Relaxed surfaces of Co3SnB (Pm-3m)

Miller indices refer to the conventional cell with roughly a = 3.9 Å. A slab's termination, or an adsorbate's site, needn't be the most stable one. Unless it was free, the lattice is the bulk crystal's, which may come from another functional.

A (100) slab (3 B, 9 Co and 3 Sn atoms, net moment 8.8 μB), relaxed in r2SCAN with the first 5 atoms held:
15
Lattice="3.8568 0 0 0 3.8568 0 0 0 23.922" pbc="T T F"
Sn 0 0 10.997
Co 1.928 1.928 10.997
Co 1.928 0 12.925
Co 0 1.928 12.925
B 1.928 1.928 12.925
Sn 0 0 7.087
Co 1.928 1.928 7.187
B 1.928 1.928 9.046
Co 1.928 0 9.076
Co 0 1.928 9.076
Sn 0 0 14.839
Co 1.928 1.928 14.844
Co 1.928 0 16.604
Co 0 1.928 16.604
B 1.928 1.928 16.924

A (111) slab (10 B, 30 Co and 10 Sn atoms, net moment 32.5 μB), relaxed in r2SCAN:
50
Lattice="5.4543 0 0 0 9.4472 0 0 0 25.4136" pbc="T T F"
B 0 9.44 7.1
Sn 0 3.141 8.16
Sn 2.727 7.888 8.194
Co 1.262 0.726 8.297
Co 4.192 0.726 8.297
Co 2.727 3.263 8.302
Co 1.466 5.461 8.296
Co 3.988 5.461 8.296
Co 0 7.987 8.303
B 2.727 1.579 9.248
B 0 6.287 9.24
Sn 0 0 10.532
Co 2.727 0.023 10.457
Co 1.382 2.364 10.469
Co 4.072 2.364 10.469
Co 0 4.756 10.5
Co 1.341 7.056 10.476
Co 4.113 7.056 10.476
Sn 2.727 4.723 10.558
B 2.727 7.87 11.546
B 0 3.151 11.566
Co 0 1.575 12.707
Sn 2.727 1.575 12.707
Co 1.365 3.927 12.722
Co 4.09 3.927 12.722
Sn 0 6.298 12.707
Co 2.727 6.298 12.707
Co 1.365 8.669 12.692
Co 4.09 8.669 12.692
B 0 9.445 13.847
B 2.727 4.726 13.868
Co 1.382 0.786 14.944
Co 4.072 0.786 14.944
Sn 0 3.149 14.881
Co 1.341 5.54 14.938
Co 4.113 5.54 14.938
Co 0 7.84 14.914
Sn 2.727 7.873 14.855
Co 2.727 3.126 14.956
B 2.727 1.57 16.166
B 0 6.309 16.174
Co 1.262 2.423 17.116
Co 4.192 2.423 17.116
Co 0 4.609 17.11
Co 1.466 7.135 17.117
Co 3.988 7.135 17.117
Co 2.727 9.333 17.112
Sn 2.727 4.708 17.22
Sn 0 0.008 17.253
B 0 3.157 18.314

A (110) slab (8 B, 24 Co and 8 Sn atoms, net moment 25.9 μB), relaxed in r2SCAN:
40
Lattice="5.4543 0 0 0 7.7136 0 0 0 25.1886" pbc="T T F"
Co 1.235 5.785 7.322
Co 4.219 5.785 7.322
B 2.727 1.928 8.304
Sn 0 0.077 8.495
Sn 0 3.78 8.495
B 2.727 5.785 8.457
Co 2.727 0.028 8.653
Co 2.727 3.828 8.653
Co 1.371 1.928 9.779
Co 4.083 1.928 9.779
Co 1.396 5.785 9.929
Co 4.058 5.785 9.929
Co 0 0.001 11.226
B 0 1.928 11.162
Co 0 3.855 11.226
B 0 5.785 11.243
Sn 2.727 0.006 11.253
Sn 2.727 3.85 11.253
Co 1.369 1.928 12.547
Co 4.085 1.928 12.547
Co 1.358 5.785 12.641
Co 4.096 5.785 12.641
B 2.727 1.928 13.945
Sn 0 3.863 13.935
Sn 0 7.707 13.935
Co 2.727 3.858 13.962
B 2.727 5.785 14.026
Co 2.727 7.712 13.962
Co 1.331 1.928 15.26
Co 4.123 1.928 15.26
Co 1.356 5.785 15.41
Co 4.098 5.785 15.41
Co 0 3.885 16.536
Co 0 7.685 16.536
B 0 1.928 16.732
Sn 2.727 3.934 16.694
Sn 2.727 7.637 16.694
B 0 5.785 16.884
Co 1.492 1.928 17.867
Co 3.963 1.928 17.867

A (310) slab (18 B, 54 Co and 18 Sn atoms, net moment 53 μB), relaxed in r2SCAN:
90
Lattice="7.7136 0 0 0 12.1962 0 0 0 25.2566" pbc="T T F"
Co 5.785 6.045 7.411
Co 1.928 0.671 7.633
B 1.928 10.894 7.617
Sn 0.262 4.946 7.745
Sn 3.595 4.946 7.745
B 5.785 10.939 7.652
Co 3.87 11.032 7.996
Co 7.7 11.032 7.996
Co 1.928 3.075 8.373
Co 5.785 3.442 8.366
Co 1.928 9.173 8.493
Co 5.785 9.27 8.55
B 1.928 7.237 8.718
B 5.785 7.374 8.786
Sn 4.02 1.395 8.853
Sn 7.551 1.395 8.853
Co 0.014 7.293 9.056
Co 3.843 7.293 9.056
Co 5.785 11.687 9.498
Co 1.928 11.56 9.581
Co 1.928 5.546 9.719
Co 5.785 5.613 9.77
B 1.928 3.673 10.168
B 5.785 3.736 10.215
Sn 0.007 9.704 10.219
Sn 3.849 9.704 10.219
Co 0.004 3.737 10.263
Co 3.853 3.737 10.263
Co 1.928 1.811 10.709
Co 5.785 1.864 10.739
Co 1.928 7.904 10.771
Co 5.785 7.941 10.805
Co 3.86 0.005 11.342
Co 7.711 0.005 11.342
B 1.928 0.001 11.376
B 5.785 0.032 11.354
Sn 0.012 6.117 11.454
Sn 3.845 6.117 11.454
Co 1.928 10.376 12.045
Co 5.785 10.394 11.994
Co 1.928 4.22 12.067
Co 5.785 4.206 12.097
Sn 0 2.439 12.628
Sn 3.857 2.439 12.628
Co 0 8.537 12.628
B 1.928 8.518 12.604
Co 3.857 8.537 12.628
B 5.785 8.557 12.653
Co 1.928 0.673 13.16
Co 5.785 0.658 13.19
Co 5.785 6.698 13.212
Co 1.928 6.681 13.263
Sn 3.869 10.958 13.803
Sn 7.701 10.958 13.803
B 1.928 4.846 13.902
Co 0.003 4.874 13.915
Co 3.854 4.874 13.915
B 5.785 4.877 13.881
Co 1.928 3.014 14.517
Co 5.785 3.068 14.548
Co 1.928 9.133 14.452
Co 5.785 9.171 14.486
B 1.928 1.142 15.041
Co 3.861 1.141 14.994
Co 7.71 1.141 14.994
Sn 3.864 7.37 15.038
Sn 7.706 7.37 15.038
B 5.785 1.205 15.089
Co 1.928 11.462 15.486
Co 5.785 11.528 15.538
Co 5.785 5.514 15.676
Co 1.928 5.388 15.759
Co 3.871 9.782 16.2
Co 7.699 9.782 16.2
Sn 0.163 3.484 16.404
Sn 3.694 3.484 16.404
B 1.928 9.701 16.471
B 5.785 9.838 16.538
Co 1.928 7.804 16.706
Co 5.785 7.901 16.764
Co 1.928 1.437 16.89
Co 5.785 1.803 16.884
Co 0.013 6.042 17.261
Co 3.843 6.042 17.261
Sn 4.119 12.129 17.512
Sn 7.452 12.129 17.512
Co 5.785 4.208 17.623
B 1.928 6.136 17.605
B 5.785 6.181 17.64
Co 1.928 11.03 17.846

A (100) slab (12 B, 36 Co and 12 Sn atoms, net moment 33 μB), relaxed in r2SCAN:
60
Lattice="5.4543 0 0 0 10.9086 0 0 0 25.8504" pbc="T T F"
Co 2.727 0.337 7.221
Co 0 2.391 7.221
Sn 2.727 2.968 7.244
Sn 0 10.668 7.244
B 2.727 5.459 8.821
B 0 8.177 8.821
B 0 2.809 9.056
B 2.727 10.826 9.056
Co 1.364 1.364 9.167
Co 4.091 1.364 9.167
Co 1.399 4.108 9.216
Co 4.055 4.108 9.216
Co 1.364 6.818 9.189
Co 4.091 6.818 9.189
Co 1.328 9.528 9.216
Co 4.126 9.528 9.216
Co 2.727 0.035 11.045
Co 0 2.692 11.045
Sn 2.727 2.742 11.027
Sn 0 5.44 10.985
Co 2.727 5.49 10.957
Co 0 8.145 10.957
Sn 2.727 8.195 10.985
Sn 0 10.894 11.027
Co 1.364 1.364 12.948
Co 4.091 1.364 12.948
Co 1.364 4.091 12.925
Co 4.091 4.091 12.925
B 2.727 5.456 12.872
Co 1.364 6.818 12.903
Co 4.091 6.818 12.903
B 0 8.18 12.872
Co 1.364 9.545 12.925
Co 4.091 9.545 12.925
B 2.727 0.002 12.978
B 0 2.725 12.978
Sn 0 5.44 14.824
Co 2.727 5.49 14.805
Co 0 8.146 14.805
Sn 2.727 8.196 14.824
Co 2.727 0.036 14.893
Co 0 2.691 14.893
Sn 2.727 2.741 14.866
Sn 0 10.895 14.866
Co 1.328 4.073 16.634
Co 4.126 4.073 16.634
Co 1.399 9.562 16.634
Co 4.055 9.562 16.634
Co 1.364 1.364 16.662
Co 4.091 1.364 16.662
Co 1.364 6.818 16.684
Co 4.091 6.818 16.684
B 2.727 5.372 16.795
B 0 8.264 16.795
B 2.727 0.004 17.029
B 0 2.723 17.029
Sn 0 5.213 18.607
Co 2.727 5.791 18.629
Co 0 7.845 18.629
Sn 2.727 8.422 18.607
